Relaxed structures: P63mc BeO(11-20) on Pnma GeS(100)

3 cells of BeO(11-20) on 4 of GeS(100), with [0001] along [001]; the film is strained by +3.1% and +1.0% in the plane and −0.7% along its normal. The learned potential PET-MAD placed the film on the substrate, for up to three pairs of terminations. DFT then relaxed up to 6 Å on each side of the interface, with the rest of the substrate held and the rest of the film rigid, and the same atoms of each slab alone.

The interface (72 Be, 40 Ge, 72 O and 40 S atoms), relaxed in r2SCAN+rVV10:
224
Lattice="0 4.4093 0 -14.4083 0 0 0 0 56" pbc="T T F"
Ge -11.707 2.646 7.385
Ge -8.105 2.646 7.385
Ge -4.503 2.646 7.385
Ge -0.901 2.646 7.385
S -13.505 4.247 7.696
S -9.903 4.247 7.696
S -6.301 4.247 7.696
S -2.699 4.247 7.696
S -11.703 2.056 9.727
S -8.101 2.056 9.727
S -4.499 2.056 9.727
S -0.897 2.056 9.727
Ge -13.504 0.457 10.028
Ge -9.902 0.457 10.028
Ge -6.3 0.457 10.028
Ge -2.698 0.457 10.028
Ge -11.707 3.83 12.75
Ge -8.105 3.83 12.75
Ge -4.503 3.83 12.75
Ge -0.9 3.83 12.75
S -13.508 2.235 13.045
S -9.906 2.235 13.045
S -6.304 2.235 13.045
S -2.702 2.235 13.045
S -11.707 0.03 15.115
S -8.105 0.03 15.115
S -4.503 0.03 15.115
S -0.9 0.03 15.115
Ge -13.508 1.626 15.41
Ge -9.906 1.626 15.41
Ge -6.304 1.626 15.41
Ge -2.702 1.626 15.41
Ge -11.707 2.784 18.009
Ge -8.105 2.784 18.009
Ge -4.503 2.784 18.009
Ge -0.9 2.784 18.009
S -13.508 4.379 18.304
S -9.906 4.379 18.304
S -6.304 4.379 18.304
S -2.702 4.379 18.304
S -11.707 2.174 20.374
S -8.105 2.174 20.374
S -4.503 2.174 20.374
S -0.9 2.174 20.374
Ge -13.508 0.579 20.669
Ge -9.906 0.579 20.669
Ge -6.304 0.579 20.669
Ge -2.702 0.579 20.669
Ge -11.707 3.83 23.268
Ge -8.105 3.83 23.268
Ge -4.503 3.83 23.268
Ge -0.9 3.83 23.268
S -13.508 2.235 23.564
S -9.906 2.235 23.564
S -6.304 2.235 23.564
S -2.702 2.235 23.564
S -11.707 0.03 25.634
S -8.105 0.03 25.634
S -4.503 0.03 25.634
S -0.9 0.03 25.634
Ge -13.508 1.626 25.929
Ge -9.906 1.626 25.929
Ge -6.304 1.626 25.929
Ge -2.702 1.626 25.929
Ge -11.701 2.758 28.464
Ge -8.079 2.727 28.591
Ge -0.92 2.723 28.648
Ge -4.5 2.701 28.774
S -13.534 4.343 28.773
S -9.881 4.34 28.784
S -6.279 4.316 29.011
S -2.715 4.32 29.011
S -11.699 2.162 30.792
S -8.159 2.12 30.929
S -0.836 2.121 31.015
Ge -13.425 0.505 31.11
Ge -9.969 0.513 31.127
S -4.51 2.07 31.153
Ge -6.38 0.524 31.342
Ge -2.626 0.527 31.338
O -12.364 1.841 34.079
O -7.536 1.846 34.091
O -2.75 1.853 34.081
O -13.849 4.05 34.099
O -9.02 4.053 34.085
O -4.244 4.062 34.087
Be -7.645 0.327 34.235
Be -2.863 0.329 34.219
Be -13.733 2.537 34.24
Be -8.902 2.541 34.238
Be -4.128 2.544 34.207
Be -12.48 0.33 34.252
Be -9.902 0.223 35.296
Be -5.103 0.228 35.305
Be -0.314 0.223 35.309
O -9.905 1.891 35.32
O -5.103 1.895 35.325
O -0.308 1.89 35.333
Be -11.48 2.426 35.293
Be -6.668 2.429 35.306
Be -1.881 2.431 35.299
O -11.478 4.093 35.326
O -6.673 4.095 35.339
O -1.881 4.097 35.329
Be -12.298 0.227 36.709
Be -7.493 0.228 36.708
Be -2.695 0.23 36.704
O -12.304 1.892 36.693
O -7.502 1.894 36.699
O -2.7 1.895 36.696
Be -13.897 2.433 36.708
Be -9.09 2.433 36.706
Be -4.288 2.435 36.701
O -13.888 4.098 36.701
O -9.085 4.098 36.696
O -4.282 4.101 36.699
Be -9.894 0.226 38.017
Be -5.091 0.227 38.019
Be -0.29 0.226 38.02
O -9.909 1.892 38.02
O -5.106 1.893 38.021
O -0.303 1.892 38.023
Be -11.496 2.429 38.017
Be -6.692 2.431 38.019
Be -1.892 2.431 38.017
O -11.481 4.096 38.022
O -6.679 4.097 38.025
O -1.876 4.097 38.022
Be -12.295 0.228 39.354
Be -7.492 0.228 39.354
Be -2.689 0.228 39.354
O -12.309 1.892 39.354
O -7.506 1.892 39.354
O -2.703 1.892 39.354
Be -13.895 2.433 39.354
Be -9.093 2.433 39.354
Be -4.29 2.433 39.354
O -13.886 4.097 39.354
O -9.084 4.097 39.354
O -4.281 4.097 39.354
Be -9.893 0.228 40.689
Be -5.091 0.228 40.689
Be -0.288 0.228 40.689
O -9.907 1.892 40.689
O -5.104 1.892 40.689
O -0.302 1.892 40.689
Be -11.494 2.433 40.689
Be -6.691 2.433 40.689
Be -1.889 2.433 40.689
O -11.485 4.097 40.689
O -6.682 4.097 40.689
O -1.879 4.097 40.689
Be -12.295 0.228 42.023
Be -7.492 0.228 42.023
Be -2.689 0.228 42.023
O -12.309 1.892 42.023
O -7.506 1.892 42.023
O -2.703 1.892 42.023
Be -13.895 2.433 42.023
Be -9.093 2.433 42.023
Be -4.29 2.433 42.023
O -13.886 4.097 42.023
O -9.084 4.097 42.023
O -4.281 4.097 42.023
Be -9.893 0.228 43.358
Be -5.091 0.228 43.358
Be -0.288 0.228 43.358
O -9.907 1.892 43.358
O -5.104 1.892 43.358
O -0.302 1.892 43.358
Be -11.494 2.433 43.358
Be -6.691 2.433 43.358
Be -1.889 2.433 43.358
O -11.485 4.097 43.358
O -6.682 4.097 43.358
O -1.879 4.097 43.358
Be -12.295 0.228 44.692
Be -7.492 0.228 44.692
Be -2.689 0.228 44.692
O -12.309 1.892 44.692
O -7.506 1.892 44.692
O -2.703 1.892 44.692
Be -13.895 2.433 44.692
Be -9.093 2.433 44.692
Be -4.29 2.433 44.692
O -13.886 4.097 44.692
O -9.084 4.097 44.692
O -4.281 4.097 44.692
Be -9.899 0.23 46
Be -5.097 0.23 46
Be -0.294 0.23 46
O -9.904 1.894 46.015
O -5.101 1.894 46.015
O -0.298 1.894 46.015
Be -11.492 2.435 46
Be -6.689 2.435 46
Be -1.886 2.435 46
O -11.488 4.098 46.015
O -6.685 4.098 46.015
O -1.882 4.098 46.015
Be -12.313 0.223 47.405
Be -7.51 0.223 47.405
Be -2.707 0.223 47.405
O -12.31 1.888 47.376
O -7.507 1.888 47.376
O -2.704 1.888 47.376
Be -13.881 2.428 47.404
Be -9.078 2.428 47.404
Be -4.275 2.428 47.404
O -13.884 4.095 47.376
O -9.081 4.095 47.376
O -4.278 4.095 47.376
Be -10.079 0.337 48.454
Be -5.276 0.337 48.454
Be -0.473 0.337 48.454
Be -11.311 2.541 48.453
Be -6.509 2.541 48.453
Be -1.706 2.541 48.453
O -9.948 1.847 48.628
O -5.145 1.847 48.628
O -0.343 1.847 48.628
O -11.442 4.051 48.629
O -6.64 4.051 48.629
O -1.837 4.051 48.629

The strained slab of P63mc BeO(11-20) alone (72 Be and 72 O atoms), relaxed in r2SCAN+rVV10:
144
Lattice="0 4.4093 0 -14.4083 0 0 0 0 28" pbc="T T F"
O -12.352 1.856 6.722
O -7.549 1.856 6.722
O -2.746 1.856 6.722
O -13.841 4.061 6.722
O -9.038 4.061 6.722
O -4.236 4.061 6.722
Be -12.479 0.347 6.891
Be -7.676 0.347 6.891
Be -2.874 0.347 6.891
Be -13.714 2.552 6.891
Be -8.911 2.552 6.891
Be -4.108 2.552 6.892
Be -9.911 0.23 7.94
Be -5.108 0.23 7.94
Be -0.305 0.23 7.94
Be -11.479 2.434 7.94
Be -6.676 2.434 7.94
Be -1.874 2.434 7.94
O -9.907 1.898 7.972
O -5.104 1.898 7.972
O -0.301 1.898 7.972
O -11.483 4.103 7.972
O -6.681 4.103 7.972
O -1.878 4.103 7.972
O -12.305 1.9 9.338
O -7.502 1.9 9.338
O -2.699 1.9 9.338
O -13.888 4.105 9.338
O -9.085 4.105 9.338
O -4.283 4.105 9.338
Be -12.298 0.234 9.351
Be -7.495 0.234 9.351
Be -2.692 0.234 9.351
Be -13.895 2.439 9.351
Be -9.092 2.439 9.351
Be -4.29 2.439 9.351
Be -9.894 0.233 10.66
Be -5.091 0.233 10.66
Be -0.289 0.233 10.66
O -9.909 1.899 10.664
O -5.106 1.899 10.664
O -0.303 1.899 10.664
Be -11.496 2.437 10.66
Be -6.693 2.437 10.66
Be -1.89 2.437 10.66
O -11.481 4.103 10.664
O -6.679 4.103 10.664
O -1.876 4.103 10.664
Be -12.295 0.234 11.995
Be -7.492 0.234 11.995
Be -2.689 0.234 11.995
O -12.308 1.899 11.995
O -7.505 1.899 11.995
O -2.703 1.899 11.995
Be -13.895 2.439 11.995
Be -9.092 2.439 11.995
Be -4.29 2.439 11.995
O -13.886 4.104 11.995
O -9.083 4.104 11.995
O -4.281 4.104 11.995
Be -9.893 0.234 13.33
Be -5.09 0.234 13.33
Be -0.288 0.234 13.33
O -9.907 1.899 13.329
O -5.104 1.899 13.329
O -0.301 1.899 13.329
Be -11.494 2.439 13.33
Be -6.691 2.439 13.33
Be -1.888 2.439 13.33
O -11.485 4.104 13.329
O -6.682 4.104 13.329
O -1.879 4.104 13.329
Be -12.295 0.234 14.664
Be -7.492 0.234 14.664
Be -2.689 0.234 14.664
O -12.308 1.899 14.664
O -7.505 1.899 14.664
O -2.703 1.899 14.664
Be -13.895 2.439 14.664
Be -9.092 2.439 14.664
Be -4.29 2.439 14.664
O -13.886 4.104 14.664
O -9.083 4.104 14.664
O -4.281 4.104 14.664
Be -9.893 0.234 15.999
Be -5.09 0.234 15.999
Be -0.288 0.234 15.999
O -9.907 1.899 15.998
O -5.104 1.899 15.998
O -0.301 1.899 15.998
Be -11.494 2.439 15.999
Be -6.691 2.439 15.999
Be -1.888 2.439 15.999
O -11.485 4.104 15.998
O -6.682 4.104 15.998
O -1.879 4.104 15.998
Be -12.295 0.234 17.333
Be -7.492 0.234 17.333
Be -2.689 0.234 17.333
O -12.308 1.899 17.333
O -7.505 1.899 17.333
O -2.703 1.899 17.333
Be -13.895 2.439 17.333
Be -9.092 2.439 17.333
Be -4.29 2.439 17.333
O -13.886 4.104 17.333
O -9.083 4.104 17.333
O -4.281 4.104 17.333
Be -9.899 0.237 18.64
Be -5.096 0.237 18.64
Be -0.294 0.237 18.64
Be -11.492 2.442 18.641
Be -6.689 2.442 18.641
Be -1.886 2.442 18.641
O -9.903 1.9 18.656
O -5.101 1.9 18.656
O -0.298 1.9 18.656
O -11.487 4.105 18.656
O -6.685 4.105 18.656
O -1.882 4.105 18.656
Be -12.312 0.229 20.046
Be -7.509 0.229 20.046
Be -2.707 0.229 20.046
O -12.309 1.895 20.017
O -7.506 1.895 20.017
O -2.704 1.895 20.017
Be -13.88 2.435 20.044
Be -9.078 2.435 20.044
Be -4.275 2.435 20.044
O -13.883 4.101 20.017
O -9.081 4.101 20.017
O -4.278 4.101 20.017
Be -10.078 0.343 21.095
Be -5.275 0.343 21.095
Be -0.473 0.343 21.095
Be -11.311 2.548 21.094
Be -6.508 2.548 21.094
Be -1.706 2.548 21.094
O -9.948 1.853 21.269
O -5.145 1.853 21.269
O -0.342 1.853 21.269
O -11.442 4.058 21.27
O -6.639 4.058 21.27
O -1.836 4.058 21.27
